Relaxed structures from a DFT study of one H2 molecule in porous organosilicate glass (SiCOH) with two methyl groups to three Si (modelled as Si27C18O45H54)

They can include metastable forms, forms that only their symmetry keeps from distorting, and reference structures, such as a clean host or a free molecule. Many lattices were held, and may come from another functional. Learned potentials proposed many of the starting structures, and made any amorphous part.

A cell of the film with one added H2 (18 C, 56 H, 45 O and 27 Si atoms), relaxed in r2SCAN+rVV10:
146
Lattice="13.1147 -0.3886 -0.0922 -0.3884 13.3201 0.3641 -0.1153 0.3827 12.5071" pbc="T T T"
O 3.12 1.017 0.168
C 10.518 10.353 0.348
O 9.449 13.013 0.325
H 11.457 9.793 0.408
Si 10.829 12.168 0.438
O 0.799 5.06 0.666
Si 2.034 11.053 0.682
H 11.459 2.865 1.042
Si 7.97 13.044 0.997
O 8.034 1.245 1.111
Si 2.238 5.649 1.141
H 12.039 6.61 1.053
H 11.46 7.078 1.088
H 9.876 10.029 1.175
O 1.662 9.612 1.284
H 6.364 3.769 1.532
H 8.048 4.327 1.506
Si 3.13 0.355 1.634
H 3.405 3.572 1.709
O 11.575 12.546 1.841
O 1.918 7.045 1.889
O 2.475 12.077 1.861
C 7.3 3.793 2.1
O 4.577 0.591 2.297
C 3.118 4.479 2.253
H 4.473 8.706 2.282
O 7.997 12.066 2.303
Si 2.048 8.546 2.45
Si 7.869 2.09 2.488
H 6.753 9.288 2.51
O 2.007 1.064 2.552
H 4.03 4.929 2.66
H 7.125 4.362 3.018
H 2.474 4.176 3.084
C 3.745 8.865 3.085
O 12.649 10.571 3.196
O 9.286 2.103 3.282
Si 11.845 11.975 3.322
H 3.862 9.894 3.442
Si 5.586 0.27 3.519
O 6.798 1.331 3.465
H 8.222 9.217 3.496
C 7.199 9.607 3.456
O 0.921 8.713 3.611
Si 7.248 11.437 3.604
O 5.746 12.074 3.703
H 4.002 8.187 3.906
Si 1.24 1.102 3.971
H 11.269 6.316 4.002
O 10.473 11.705 4.119
O 0.708 2.594 4.301
H 6.629 9.152 4.272
O -0.415 13.426 4.279
Si 0.225 9.963 4.359
Si 9.87 2.024 4.799
O 11.302 2.785 4.786
H 9.848 7.026 4.798
O 4.849 0.432 4.939
H 2.738 6.173 4.987
C 10.805 6.523 4.972
O 8.032 11.872 4.962
O 10.124 0.48 5.231
O 2.227 0.652 5.16
O 1.352 10.811 5.158
O 12.227 8.987 5.278
Si 12.81 2.755 5.378
Si 9.57 12.201 5.383
H 10.61 5.56 5.453
H 8.547 3.876 5.735
O 0.092 4.682 5.78
Si 3.587 0.248 5.94
H 7.748 2.315 5.991
C 8.716 2.825 5.993
H 3.042 4.732 5.959
C 2.682 5.767 6.003
Si 11.908 7.565 6.007
H 2.438 8.421 6.287
O 0.227 7.226 6.395
Si 0.942 5.78 6.607
H 3.36 6.335 6.645
H 3.954 9.273 6.624
Si 2.021 10.785 6.64
H 12.703 0.677 6.716
O 3.086 12.006 6.739
H 9.927 10.25 6.83
C 12.936 1.73 6.907
C 2.901 9.187 6.912
C 10.054 11.332 6.927
H 9.118 2.79 7.011
H 3.818 2.35 7.203
H 11.11 11.517 7.152
C 3.82 1.282 7.439
H 0.83 2.166 7.424
O 11.197 7.915 7.426
H 12.243 2.095 7.673
O 0.8 11.022 7.695
H 9.461 11.681 7.779
H 4.774 1.048 7.923
H 2.846 8.843 7.949
H 3.019 1.091 8.162
O 0.896 5.429 8.199
H 4.723 10.195 8.869
Si 11.531 7.971 9.017
H 4.685 7.245 9.057
O 12.492 9.237 9.341
Si 0.471 10.786 9.259
O 12.306 6.604 9.426
H 4.398 5.568 9.542
H 4.583 11.832 9.515
H 2.601 3.55 9.614
Si 0.514 6.082 9.633
H 9.309 7.255 9.744
H 9.427 9.022 9.687
C 4.664 10.777 9.793
C 4.555 6.582 9.92
O -0.119 12.155 9.89
C 9.962 8.107 9.959
O 1.839 10.379 10.004
H 3.996 2.542 10.057
O 1.741 7.008 10.143
H 5.602 10.642 10.338
C 3.16 3.125 10.454
H 5.489 6.593 10.49
O 0.22 4.863 10.641
O 1.35 0.93 10.658
Si 3.232 10.267 10.825
H 6.965 0.187 11.044
H 3.572 3.948 11.048
Si 3.145 7.163 10.954
H 10.153 8.128 11.036
O 3.373 8.729 11.329
Si -0.002 12.977 11.277
Si 2.082 2.101 11.528
O 11.653 13.048 11.703
H 11.009 2.805 11.87
H 9.906 10.473 11.916
H 6.822 11.845 11.961
O 3.137 11.247 12.129
Si 0.054 4.324 12.173
O 0.948 2.971 12.287
O 3.058 6.312 12.336
C 6.593 12.863 12.293
H 10.805 4.487 12.402
O 0.62 12.018 12.428
C 11.422 3.59 12.511
H 5.587 12.856 12.727

A cell of the film with one added H2 (18 C, 56 H, 45 O and 27 Si atoms), relaxed in r2SCAN+rVV10:
146
Lattice="13.1147 -0.3886 -0.0922 -0.3884 13.3201 0.3641 -0.1153 0.3827 12.5071" pbc="T T T"
O 9.85 -0.282 -0.042
C 11.547 3.222 0.021
O 3.126 1.027 0.17
C 10.514 10.369 0.337
H 11.447 9.802 0.422
Si 10.836 12.182 0.439
O 0.819 5.062 0.662
Si 2.044 11.057 0.684
Si 7.979 13.077 0.985
O 8.052 1.274 1.117
H 11.476 2.868 1.056
Si 2.254 5.652 1.141
H 9.847 10.048 1.144
O 1.673 9.618 1.29
Si 3.121 0.365 1.637
H 6.389 3.803 1.587
H 8.079 4.343 1.558
H 3.42 3.575 1.712
O 11.575 12.547 1.849
O 1.937 7.05 1.887
O 2.489 12.083 1.86
C 7.328 3.809 2.149
O 4.555 0.619 2.322
C 3.13 4.481 2.255
H 4.479 8.72 2.313
O 7.988 12.081 2.278
H 6.751 9.314 2.422
O 1.975 1.06 2.537
Si 7.883 2.095 2.508
Si 2.054 8.548 2.455
H 4.039 4.93 2.67
H 2.48 4.176 3.081
H 7.166 4.369 3.075
C 3.742 8.872 3.109
O 12.647 10.566 3.199
O 9.296 2.081 3.309
Si 11.839 11.968 3.328
H 8.2 9.216 3.434
C 7.178 9.609 3.384
Si 5.582 0.273 3.52
O 6.8 1.328 3.464
H 3.85 9.9 3.472
O 0.914 8.707 3.606
Si 7.233 11.436 3.566
O 5.733 12.077 3.674
H 3.992 8.191 3.93
Si 1.232 1.092 3.97
H 11.266 6.306 4.001
O 10.464 11.693 4.116
H 6.593 9.137 4.178
O 0.701 2.58 4.318
O -0.424 13.415 4.294
Si 0.222 9.955 4.359
Si 9.863 1.992 4.833
O 11.296 2.748 4.838
H 9.844 7.012 4.797
O 8.013 11.848 4.934
O 4.87 0.419 4.955
H 2.727 6.146 4.977
C 10.801 6.511 4.971
O 2.244 0.637 5.136
O 1.349 10.798 5.161
O 10.106 0.443 5.255
O 12.224 8.975 5.277
Si 12.811 2.728 5.409
Si 9.548 12.169 5.379
H 10.607 5.547 5.45
H 8.541 3.843 5.771
O 0.084 4.658 5.81
Si 3.592 0.238 5.939
H 7.724 2.285 5.992
C 8.696 2.787 6.017
H 3.039 4.716 5.962
C 2.677 5.75 5.997
Si 11.906 7.553 6.005
H 2.446 8.412 6.285
O 0.224 7.212 6.39
Si 0.941 5.769 6.613
H 3.358 6.327 6.629
H 3.959 9.269 6.622
Si 2.023 10.775 6.642
H 12.757 0.64 6.732
O 3.087 11.996 6.737
H 9.891 10.193 6.798
C 12.965 1.697 6.931
C 2.906 9.179 6.912
C 10.009 11.274 6.913
H 9.079 2.733 7.041
H 3.799 2.344 7.201
H 11.059 11.463 7.164
H 6.697 12.866 7.247
C 3.803 1.275 7.438
H 0.857 2.154 7.447
O 11.197 7.906 7.424
H 12.263 2.037 7.701
O 0.805 11.016 7.701
H 9.393 11.605 7.755
H 4.755 1.046 7.929
H 2.854 8.832 7.948
H 6.85 13.038 7.955
H 2.997 1.081 8.154
O 0.912 5.436 8.209
H 4.718 10.213 8.857
H 4.681 7.249 9.047
Si 11.53 7.969 9.015
O 12.485 9.238 9.34
Si 0.472 10.781 9.264
O 12.309 6.606 9.428
H 4.384 5.571 9.52
H 4.554 11.848 9.502
H 2.599 3.556 9.615
Si 0.519 6.087 9.641
H 9.309 7.25 9.744
H 9.422 9.016 9.674
C 4.655 10.794 9.781
C 4.552 6.58 9.905
O -0.114 12.153 9.897
C 9.959 8.104 9.954
O 1.835 10.367 10.014
H 3.998 2.553 10.056
O 1.74 7.015 10.16
H 5.599 10.678 10.32
C 3.161 3.132 10.454
H 5.49 6.578 10.469
O 0.219 4.865 10.643
O 1.364 0.927 10.656
Si 3.236 10.267 10.823
H 6.965 0.284 11.042
H 3.571 3.957 11.048
Si 3.154 7.165 10.955
H 10.147 8.135 11.031
O 3.392 8.73 11.326
Si 0.008 12.979 11.281
Si 2.087 2.104 11.527
O 11.668 13.059 11.71
H 11.004 2.831 11.883
H 9.927 10.495 11.89
H 6.835 11.924 11.896
O 3.145 11.248 12.128
Si 0.062 4.329 12.177
O 0.946 2.968 12.282
O 3.08 6.315 12.338
C 6.602 12.927 12.266
H 10.821 4.509 12.435
O 0.629 12.02 12.433
H 5.598 12.899 12.703

A cell of the film with one added H2 (18 C, 56 H, 45 O and 27 Si atoms), relaxed in r2SCAN+rVV10:
146
Lattice="13.1147 -0.3886 -0.0922 -0.3884 13.3201 0.3641 -0.1153 0.3827 12.5071" pbc="T T T"
O 9.837 -0.292 -0.045
C 11.531 3.244 0.035
O 3.11 1.028 0.164
C 10.489 10.356 0.338
H 11.421 9.785 0.411
Si 10.82 12.167 0.432
O 0.816 5.058 0.675
Si 2.03 11.05 0.676
Si 7.97 13.072 0.991
O 8.047 1.272 1.114
H 11.458 2.9 1.073
Si 2.256 5.648 1.141
H 9.833 10.039 1.156
O 1.666 9.61 1.285
H 8.058 4.328 1.511
Si 3.124 0.358 1.627
H 6.367 3.799 1.584
H 3.424 3.569 1.708
O 11.569 12.534 1.837
O 1.95 7.046 1.891
O 2.467 12.081 1.85
C 7.317 3.81 2.128
C 3.142 4.48 2.249
O 4.575 0.59 2.283
H 4.485 8.733 2.292
O 7.991 12.088 2.292
Si 7.873 2.1 2.501
Si 2.062 8.547 2.451
H 6.769 9.303 2.472
O 2.006 1.064 2.553
H 4.057 4.928 2.65
H 7.176 4.386 3.047
H 2.503 4.179 3.086
C 3.753 8.883 3.093
O 12.647 10.555 3.187
O 9.284 2.094 3.305
Si 11.843 11.96 3.316
C 7.212 9.615 3.421
Si 5.58 0.269 3.507
O 6.791 1.332 3.458
H 8.24 9.237 3.455
H 3.857 9.913 3.453
O 0.928 8.705 3.61
Si 7.247 11.444 3.588
O 5.742 12.073 3.695
H 4.012 8.206 3.914
Si 1.233 1.095 3.969
H 11.299 6.31 3.996
O 10.473 11.686 4.115
H 6.649 9.144 4.232
O 0.687 2.582 4.295
O -0.414 13.408 4.274
Si 0.23 9.956 4.354
Si 9.869 2.006 4.822
O 11.291 2.784 4.819
H 9.87 7.033 4.765
O 4.841 0.436 4.927
O 8.029 11.873 4.949
H 5.398 3.213 4.952
H 2.766 6.138 5.017
C 10.819 6.522 4.957
H 5.174 3.911 5.092
O 1.355 10.812 5.147
O 10.142 0.459 5.234
O 2.221 0.657 5.162
O 12.238 8.981 5.279
Si 12.808 2.749 5.385
H 10.606 5.56 5.434
Si 9.57 12.184 5.378
H 8.5 3.82 5.769
O 0.099 4.677 5.775
Si 3.584 0.251 5.935
H 7.752 2.238 6.036
C 8.706 2.776 6.026
H 3.045 4.715 6.024
C 2.689 5.752 6.039
Si 11.915 7.558 6.005
H 2.423 8.415 6.302
O 0.231 7.218 6.403
Si 0.941 5.77 6.616
H 3.949 9.27 6.582
Si 2.023 10.786 6.631
H 12.732 0.672 6.728
H 3.357 6.33 6.684
O 3.087 12.008 6.73
H 9.916 10.219 6.807
C 12.953 1.728 6.916
C 2.905 9.19 6.902
C 10.032 11.3 6.919
H 9.119 2.754 7.039
H 3.801 2.349 7.209
H 11.083 11.491 7.167
C 3.824 1.279 7.437
H 0.848 2.178 7.429
O 11.196 7.908 7.421
H 12.259 2.087 7.684
O 0.8 11.022 7.685
H 9.419 11.633 7.764
H 4.789 1.058 7.906
H 2.879 8.863 7.945
H 3.036 1.069 8.17
O 0.88 5.409 8.206
H 4.737 10.202 8.87
Si 11.534 7.97 9.011
H 4.702 7.257 9.06
Si 0.474 10.786 9.248
O 12.498 9.233 9.331
O 12.304 6.603 9.425
H 4.381 5.576 9.505
H 4.6 11.835 9.528
H 2.568 3.552 9.608
Si 0.508 6.076 9.637
H 9.308 7.265 9.732
H 9.441 9.031 9.707
C 4.673 10.777 9.798
C 4.553 6.578 9.907
O -0.121 12.153 9.882
C 9.969 8.106 9.96
O 1.845 10.384 9.992
H 3.972 2.559 10.055
O 1.741 7 10.136
H 5.607 10.634 10.35
C 3.131 3.136 10.45
H 5.483 6.557 10.484
O 1.342 0.925 10.659
O 0.209 4.868 10.654
Si 3.234 10.266 10.819
Si 3.146 7.159 10.945
H 6.963 0.241 11.041
H 3.536 3.965 11.039
H 10.165 8.106 11.036
O 3.37 8.726 11.318
Si -0.007 12.97 11.273
Si 2.063 2.104 11.527
O 11.648 13.039 11.698
H 10.98 2.851 11.904
H 9.887 10.481 11.899
H 6.799 11.892 11.948
O 3.135 11.245 12.124
Si 0.049 4.332 12.188
O 0.923 2.964 12.289
O 3.066 6.309 12.327
C 6.585 12.911 12.286
H 10.814 4.536 12.442
O 0.614 12.005 12.419
H 5.58 12.916 12.722

A cell of the film with one added H2 (18 C, 56 H, 45 O and 27 Si atoms), relaxed in r2SCAN+rVV10:
146
Lattice="13.1147 -0.3886 -0.0922 -0.3884 13.3201 0.3641 -0.1153 0.3827 12.5071" pbc="T T T"
O 9.852 -0.27 -0.034
C 11.52 3.246 0.016
O 3.11 1.049 0.178
C 10.475 10.365 0.369
Si 10.824 12.173 0.446
H 11.4 9.785 0.46
O 0.804 5.048 0.692
Si 2.05 11.052 0.685
H 11.435 2.887 1.048
Si 7.977 13.091 0.985
O 8.047 1.29 1.109
Si 2.247 5.64 1.148
H 9.806 10.063 1.182
O 1.707 9.613 1.306
H 8.005 4.357 1.522
Si 3.128 0.37 1.635
H 6.33 3.779 1.575
H 3.429 3.566 1.698
O 2.491 12.09 1.849
O 11.584 12.543 1.844
O 1.947 7.038 1.901
C 7.274 3.813 2.128
C 3.139 4.468 2.248
O 4.575 0.616 2.296
O 7.983 12.104 2.282
H 4.496 8.686 2.351
H 6.766 9.326 2.414
Si 7.867 2.114 2.497
Si 2.068 8.537 2.468
O 1.999 1.055 2.564
H 4.05 4.92 2.656
H 7.107 4.381 3.049
H 2.499 4.156 3.08
C 3.752 8.85 3.138
O 12.655 10.561 3.197
O 9.283 2.133 3.293
Si 11.846 11.963 3.323
H 8.222 9.236 3.417
C 7.196 9.619 3.376
Si 5.584 0.278 3.513
O 6.804 1.33 3.462
H 3.864 9.88 3.494
O 0.917 8.699 3.609
Si 7.237 11.445 3.57
O 5.735 12.08 3.685
Si 1.235 1.085 3.985
H 11.319 6.307 3.985
H 3.989 8.172 3.965
O 10.468 11.685 4.107
H 6.62 9.136 4.17
O 0.703 2.575 4.322
O -0.421 13.41 4.293
Si 0.231 9.953 4.36
H 9.881 7.031 4.732
Si 9.863 2.017 4.809
O 11.297 2.771 4.815
O 4.851 0.437 4.935
C 10.826 6.519 4.939
O 8.021 11.851 4.937
H 2.745 6.139 5
O 10.111 0.463 5.207
O 2.226 0.63 5.169
O 1.363 10.797 5.155
O 12.237 8.981 5.285
Si 12.807 2.739 5.399
H 10.606 5.558 5.413
Si 9.557 12.184 5.365
H 8.54 3.85 5.781
O 0.091 4.668 5.792
Si 3.594 0.234 5.94
H 7.739 2.284 6.001
C 8.708 2.794 6.017
H 3.042 4.712 5.995
C 2.683 5.748 6.021
Si 11.911 7.554 6
H 2.429 8.404 6.299
O 0.226 7.213 6.405
Si 0.941 5.766 6.619
H 3.953 9.245 6.623
Si 2.035 10.774 6.637
H 12.716 0.663 6.743
H 3.358 6.324 6.658
O 3.109 11.986 6.725
H 9.908 10.237 6.816
C 12.94 1.719 6.93
C 2.901 9.171 6.916
C 10.031 11.32 6.913
H 9.106 2.736 7.035
H 11.086 11.508 7.147
H 3.804 2.329 7.218
C 3.82 1.259 7.446
H 0.834 2.166 7.446
O 11.18 7.901 7.411
H 12.244 2.08 7.696
O 0.821 11.029 7.696
H 9.431 11.667 7.76
H 4.779 1.034 7.925
H 2.847 8.834 7.956
H 3.024 1.054 8.17
O 0.895 5.411 8.211
H 4.731 10.17 8.87
Si 11.525 7.966 8.999
H 4.706 7.249 9.072
O 12.491 9.231 9.313
Si 0.478 10.776 9.253
O 12.303 6.601 9.406
H 4.386 5.569 9.525
H 4.573 11.814 9.494
H 2.557 3.547 9.606
Si 0.513 6.086 9.635
H 9.3 7.267 9.732
H 9.436 9.033 9.687
C 4.662 10.763 9.786
C 4.555 6.574 9.922
O -0.112 12.14 9.896
C 9.963 8.11 9.951
O 1.834 10.352 10.01
H 3.962 2.556 10.054
O 1.743 7.017 10.13
H 5.598 10.645 10.338
C 3.122 3.134 10.448
H 5.483 6.559 10.503
O 1.351 0.91 10.675
O 0.217 4.885 10.661
Si 3.233 10.255 10.823
H 7 0.27 11.019
H 3.527 3.965 11.035
Si 3.143 7.158 10.952
H 10.159 8.123 11.026
O 3.379 8.721 11.339
Si 0.001 12.955 11.287
Si 2.059 2.104 11.532
O 11.654 13.024 11.706
H 10.972 2.866 11.869
H 9.882 10.483 11.927
H 6.832 11.918 11.919
O 3.143 11.249 12.119
Si 0.043 4.334 12.187
H -0.312 8.535 12.155
O 0.91 2.962 12.281
O 3.047 6.3 12.328
C 6.609 12.935 12.26
H 10.807 4.542 12.431
O 0.621 11.992 12.437
H 12.634 7.556 12.483
H 5.597 12.934 12.68

A cell of the film with one added H2 (18 C, 56 H, 45 O and 27 Si atoms), relaxed in r2SCAN+rVV10:
146
Lattice="13.1147 -0.3886 -0.0922 -0.3884 13.3201 0.3641 -0.1153 0.3827 12.5071" pbc="T T T"
C 11.529 3.207 0.023
O 3.113 1.008 0.167
C 10.507 10.331 0.349
O 9.438 12.988 0.321
H 11.442 9.768 0.431
Si 10.82 12.146 0.439
O 0.801 5.045 0.671
Si 2.037 11.036 0.679
Si 7.961 13.025 0.998
O 8.029 1.23 1.103
H 11.454 2.858 1.059
Si 2.238 5.634 1.146
H 9.845 10.012 1.162
O 1.67 9.596 1.286
H 6.333 3.739 1.526
H 8.014 4.301 1.46
Si 3.132 0.34 1.631
H 3.408 3.558 1.719
O 11.562 12.527 1.843
O 1.925 7.031 1.894
O 2.481 12.062 1.854
C 7.279 3.775 2.077
O 4.581 0.579 2.288
C 3.119 4.466 2.259
H 4.479 8.699 2.29
O 7.992 12.057 2.311
Si 7.862 2.081 2.476
Si 2.055 8.531 2.454
H 6.75 9.278 2.512
O 2.011 1.042 2.557
H 4.03 4.919 2.667
H 7.118 4.361 2.988
H 2.474 4.164 3.091
C 3.75 8.85 3.094
O 12.645 10.554 3.197
O 9.283 2.106 3.264
Si 11.839 11.957 3.324
Si 5.584 0.262 3.516
O 6.8 1.319 3.461
H 8.214 9.205 3.507
C 7.191 9.595 3.461
H 3.863 9.878 3.457
O 0.923 8.701 3.612
Si 7.242 11.426 3.611
O 5.741 12.064 3.713
H 4.009 8.168 3.91
Si 1.238 1.082 3.972
H 11.278 6.325 3.979
O 10.47 11.687 4.126
O 0.706 2.575 4.298
H 6.616 9.142 4.273
O -0.419 13.409 4.277
Si 0.229 9.952 4.359
H 6.351 6.437 4.66
Si 9.866 2.023 4.782
O 11.3 2.779 4.773
H 9.857 7.026 4.782
O 4.841 0.435 4.932
H 2.755 6.152 5.013
C 10.812 6.519 4.952
O 8.028 11.856 4.969
H 5.846 6.06 5.056
O 10.116 0.478 5.212
O 2.218 0.635 5.168
O 1.356 10.805 5.152
O 12.239 8.975 5.287
Si 12.805 2.737 5.372
H 10.613 5.55 5.418
Si 9.566 12.196 5.384
H 8.545 3.879 5.709
O 0.096 4.661 5.781
Si 3.585 0.238 5.939
H 7.743 2.32 5.973
C 8.713 2.829 5.973
H 3.05 4.714 5.992
C 2.687 5.747 6.028
Si 11.913 7.549 6.002
H 2.432 8.408 6.285
O 0.227 7.204 6.397
Si 0.94 5.758 6.614
H 3.952 9.258 6.604
Si 2.027 10.776 6.634
H 12.704 0.651 6.697
H 3.353 6.32 6.678
O 3.097 11.993 6.731
H 9.931 10.259 6.846
C 12.919 1.706 6.897
C 2.902 9.175 6.903
C 10.052 11.343 6.936
H 9.114 2.799 6.991
H 3.813 2.336 7.21
H 11.107 11.535 7.163
C 3.816 1.267 7.442
H 0.805 2.154 7.43
O 11.191 7.89 7.418
H 12.209 2.055 7.655
O 0.807 11.02 7.69
H 9.454 11.694 7.783
H 4.77 1.033 7.926
H 2.856 8.835 7.942
H 3.015 1.072 8.164
O 0.883 5.404 8.206
H 4.735 10.164 8.873
Si 11.529 7.956 9.008
H 4.683 7.226 9.059
O 12.496 9.22 9.321
Si 0.474 10.772 9.251
O 12.3 6.59 9.427
H 4.384 5.549 9.535
H 4.589 11.805 9.508
H 2.576 3.542 9.617
Si 0.505 6.063 9.638
H 9.31 7.248 9.743
H 9.427 9.014 9.682
C 4.669 10.751 9.793
C 4.548 6.559 9.918
O -0.122 12.135 9.891
C 9.964 8.099 9.954
O 1.842 10.363 9.996
H 3.975 2.539 10.056
O 1.736 6.986 10.144
H 5.604 10.621 10.346
C 3.138 3.118 10.455
H 5.482 6.56 10.489
O 0.205 4.849 10.649
O 1.34 0.912 10.662
Si 3.233 10.247 10.82
H 3.548 3.941 11.049
Si 3.14 7.142 10.955
H 10.158 8.123 11.03
H 6.941 0.157 11.054
O 3.367 8.709 11.326
Si -0.007 12.955 11.28
Si 2.067 2.087 11.53
O 11.648 13.023 11.707
H 10.988 2.813 11.887
H 9.914 10.451 11.906
H 6.798 11.817 11.98
O 3.137 11.23 12.123
Si 0.045 4.313 12.183
O 0.93 2.952 12.291
O 3.057 6.295 12.338
C 6.575 12.838 12.306
H 10.803 4.493 12.432
O 0.619 11.997 12.429
H 5.573 12.837 12.748

A cell of the film with one added H2 (18 C, 56 H, 45 O and 27 Si atoms), relaxed in r2SCAN+rVV10:
146
Lattice="13.1147 -0.3886 -0.0922 -0.3884 13.3201 0.3641 -0.1153 0.3827 12.5071" pbc="T T T"
O 9.856 -0.266 -0.053
C 11.532 3.223 0.065
O 3.129 1.06 0.158
C 10.515 10.386 0.341
H 11.448 9.816 0.408
Si 10.841 12.198 0.429
O 0.804 5.067 0.693
Si 2.05 11.077 0.671
Si 7.987 13.089 0.98
O 8.057 1.287 1.103
H 11.473 2.865 1.099
Si 2.243 5.667 1.146
H 9.866 10.07 1.166
O 1.68 9.641 1.285
H 8.026 4.344 1.469
Si 3.144 0.388 1.62
H 6.343 3.793 1.571
H 3.42 3.598 1.733
O 2.494 12.109 1.841
O 11.591 12.571 1.832
O 1.935 7.073 1.879
C 7.301 3.822 2.101
O 4.594 0.624 2.278
C 3.139 4.515 2.263
H 4.489 8.741 2.284
O 8.011 12.101 2.278
Si 2.065 8.57 2.447
O 2.023 1.087 2.547
Si 7.882 2.123 2.485
H 6.778 9.319 2.465
H 4.056 4.971 2.652
H 7.165 4.406 3.017
H 2.507 4.224 3.109
C 3.76 8.889 3.087
O 12.661 10.589 3.187
O 9.296 2.14 3.283
Si 11.86 11.996 3.312
H 8.251 9.253 3.445
C 7.224 9.633 3.413
Si 5.6 0.289 3.498
O 6.815 1.348 3.454
H 3.872 9.915 3.455
O 0.934 8.735 3.606
Si 7.262 11.462 3.574
O 5.757 12.094 3.671
O -0.01 0.123 3.908
H 4.017 8.203 3.902
Si 1.257 1.119 3.967
H 11.307 6.36 3.981
O 10.485 11.726 4.105
H 6.662 9.165 4.226
O 0.723 2.609 4.3
Si 0.242 9.988 4.353
Si 9.884 2.047 4.798
O 11.317 2.804 4.786
H 9.878 7.067 4.764
O 4.865 0.444 4.92
H 5.327 3.179 4.915
C 10.831 6.559 4.947
O 8.039 11.893 4.937
H 5.17 3.883 5.098
H 2.802 6.146 5.08
O 1.372 10.84 5.142
O 10.135 0.498 5.216
O 2.245 0.668 5.154
O 12.253 9.015 5.284
Si 12.826 2.774 5.376
H 10.626 5.591 5.415
Si 9.577 12.221 5.366
H 8.543 3.884 5.74
O 0.11 4.702 5.774
Si 3.608 0.264 5.929
H 7.776 2.312 6.02
C 8.736 2.838 6.002
Si 11.924 7.59 6.002
H 3.05 4.73 6.104
C 2.697 5.767 6.103
H 2.428 8.438 6.286
O 0.236 7.244 6.404
Si 0.934 5.793 6.635
H 3.953 9.276 6.612
Si 2.037 10.809 6.628
H 12.735 0.695 6.713
O 3.11 12.021 6.728
H 3.349 6.347 6.761
H 9.92 10.264 6.808
C 12.954 1.75 6.906
C 2.901 9.204 6.904
C 10.049 11.346 6.909
H 9.154 2.816 7.014
H 11.104 11.528 7.142
H 3.837 2.364 7.196
C 3.844 1.295 7.43
H 0.844 2.198 7.43
O 11.199 7.934 7.416
H 12.251 2.106 7.668
O 0.814 11.058 7.679
H 9.45 11.693 7.757
H 4.8 1.064 7.91
H 2.845 8.866 7.944
H 3.045 1.097 8.154
O 0.83 5.43 8.222
H 4.751 10.169 8.878
Si 11.526 8.011 9.008
H 4.667 7.275 9.051
Si 0.487 10.814 9.241
O 12.51 9.262 9.318
O 12.274 6.639 9.448
H 4.368 5.592 9.507
H 4.633 11.812 9.516
H 2.567 3.593 9.609
Si 0.473 6.101 9.654
H 9.285 7.349 9.722
H 9.444 9.113 9.662
C 4.691 10.756 9.799
C 4.53 6.599 9.902
C 9.956 8.186 9.94
O -0.107 12.179 9.88
H 3.974 2.595 10.034
O 1.857 10.407 9.983
O 1.716 7.017 10.143
C 3.138 3.169 10.442
H 5.62 10.607 10.357
H 5.464 6.593 10.474
O 1.362 0.952 10.651
O 0.173 4.896 10.674
Si 3.24 10.275 10.817
Si 3.124 7.172 10.947
H 6.984 0.25 11.026
H 3.55 3.994 11.034
H 10.139 8.205 11.018
O 3.35 8.737 11.328
Si 0.012 12.998 11.268
Si 2.079 2.132 11.521
O 11.669 13.07 11.695
H 10.986 2.832 11.928
H 9.904 10.509 11.908
H 6.82 11.903 11.939
O 3.151 11.262 12.117
Si 0.04 4.342 12.203
O 0.935 2.986 12.283
O 3.047 6.316 12.326
C 6.605 12.923 12.273
O 0.634 12.035 12.416
H 10.8 4.506 12.489
H 5.6 12.929 12.708
